Relaxed crystal structures

CrGe (P213), relaxed in PBEsol:
{"group": "P2_13", "cell": {"a": 4.7}, "sites": [["Cr", "4a", 0.1375, 0.1375, 0.1375], ["Ge", "4a", 0.8453, 0.8453, 0.8453]]}

CrNi2 (Immm), relaxed in PBEsol:
{"group": "Immm", "cell": {"a": 2.447, "b": 7.333, "c": 3.523}, "sites": [["Cr", "2a", 0, 0, 0], ["Ni", "4g", 0, 0.3333, 0]]}

LiCr5As6 (Pnnm), relaxed in r2SCAN:
{"group": "Pnnm", "cell": {"a": 5.563, "b": 6.426, "c": 11.174}, "sites": [["Li", "2a", 0, 0, 0], ["Cr", "2d", 0, 0.5, 0.5], ["Cr", "4e", 0, 0, 0.3284], ["Cr", "4f", 0, 0.5, 0.1624], ["As", "4g", 0.2646, 0.3382, 0], ["As", "8h", 0.2394, 0.3328, 0.3315]]}
